Relaxed structures: In0.6875Ga0.3125As/In0.1875Al0.8125As0.625Sb0.375 on In0.75Al0.25As(001)

Each layer is strained to the substrate's lattice, and an alloy is one quasirandom cell.

Bulk In0.1875Al0.8125As0.625Sb0.375, strained in its (001) plane (13 Al, 10 As, 3 In and 6 Sb atoms), relaxed in r2SCAN+rVV10:
32
Lattice="8.4584 0 0 0 8.4584 0 0 0 11.713" pbc="T T T"
Al 4.207 4.334 0.829
In 4.213 8.353 0.812
In 0.008 0 0.93
Al 0.017 4.241 0.932
As 2.159 4.263 2.244
As 6.294 4.262 2.24
As 2.153 8.43 2.426
As 6.299 8.431 2.429
Al 2.233 2.152 3.592
Al 6.203 2.155 3.636
Al 2.136 6.306 3.683
Al 6.316 6.303 3.723
Sb 0.017 2.205 5.019
As 0.028 6.238 4.988
As 4.186 2.129 5.093
As 4.194 6.331 5.083
Al 4.13 4.24 6.446
Al 4.132 8.449 6.447
Al 0.119 4.35 6.544
In 0.092 8.344 6.556
Sb 6.323 4.272 7.937
As 2.159 4.269 7.953
As 2.254 8.425 8.062
Sb 6.224 8.418 8.066
Al 2.147 2.147 9.316
Al 2.24 6.309 9.43
Al 6.345 2.159 9.493
Al 6.208 6.293 9.616
Sb 0.058 2.203 10.963
Sb 4.196 2.209 10.981
As 4.177 6.227 10.98
Sb 0.035 6.264 10.958

A superlattice of the two layers (19 Al, 41 As, 6 Ga, 23 In and 7 Sb atoms), relaxed in r2SCAN:
96
Lattice="8.4584 0 0 0 8.4584 0 0 0 35.3336" pbc="T T T"
In 4.232 4.236 0.606
Ga 4.235 8.453 0.589
In 8.457 4.313 0.69
In 0 8.396 0.697
As 6.208 0.003 2.099
As 2.253 8.451 2.103
As 2.139 4.246 2.174
As 6.32 4.234 2.171
In 2.159 2.113 3.69
In 6.298 2.112 3.697
In 2.184 6.354 3.71
In 6.279 6.354 3.675
As 8.441 6.36 5.149
As 0 2.106 5.194
As 4.227 2.223 5.324
As 4.252 6.251 5.319
In 8.433 4.254 6.728
In 8.429 8.44 6.725
In 4.247 8.456 6.743
Ga 4.246 4.25 6.764
As 2.212 4.326 8.174
As 2.107 8.365 8.223
As 6.34 0.005 8.309
As 6.238 4.228 8.259
In 2.145 2.116 9.628
Ga 6.3 2.108 9.639
Ga 2.149 6.35 9.615
Ga 6.307 6.351 9.626
As 0.001 6.332 10.906
As 8.355 2.122 10.988
As 4.227 6.439 11.033
As 4.319 2.013 11.12
In 4.244 4.249 12.514
In 8.436 4.247 12.492
Ga 4.249 8.434 12.541
In 8.44 8.436 12.498
As 2.101 4.22 14.009
As 6.35 4.24 14.044
As 6.259 8.435 14.003
As 2.198 8.456 13.968
In 2.109 6.334 15.546
In 2.127 2.114 15.561
In 6.327 2.114 15.558
In 6.346 6.334 15.581
As 4.232 2.188 17.135
As 8.451 2.189 17.117
As 4.222 6.239 17.097
As 0.002 6.263 17.137
Al 4.231 4.236 18.513
Al 8.449 4.219 18.54
In 8.444 0.004 18.596
In 4.237 8.419 18.553
As 2.138 4.233 19.873
As 6.31 4.233 19.918
As 2.131 8.437 20.094
As 6.32 8.437 20.146
Al 2.211 2.152 21.267
Al 6.223 2.155 21.34
Al 2.132 6.286 21.322
Al 6.318 6.283 21.392
Sb 0.023 2.201 22.727
As 0.034 6.228 22.654
As 4.186 6.323 22.739
As 4.179 2.126 22.758
Al 4.128 4.237 24.11
Al 4.13 8.443 24.114
Al 0.122 4.354 24.224
In 0.094 8.328 24.238
As 2.164 4.27 25.621
Sb 6.32 4.274 25.605
As 2.258 8.421 25.738
Sb 6.22 8.416 25.746
Al 2.15 2.153 26.983
Al 2.244 6.301 27.098
Al 6.345 2.166 27.168
Al 6.207 6.286 27.292
Sb 0.066 2.222 28.633
As 4.172 6.215 28.65
Sb 0.043 6.253 28.626
Sb 4.192 2.228 28.654
Al 4.202 4.342 30.238
In 4.203 8.354 30.163
In 0.026 0.004 30.285
Al 0.031 4.248 30.34
As 6.297 4.276 31.634
As 2.167 4.276 31.69
As 6.302 8.434 31.741
As 2.16 8.433 31.796
Al 2.256 2.129 33.003
Al 6.204 2.13 32.971
Al 2.135 6.348 33.118
Al 6.326 6.349 33.082
Sb 8.453 2.132 34.35
As 8.452 6.348 34.386
As 4.238 2.04 34.461
As 4.239 6.427 34.462
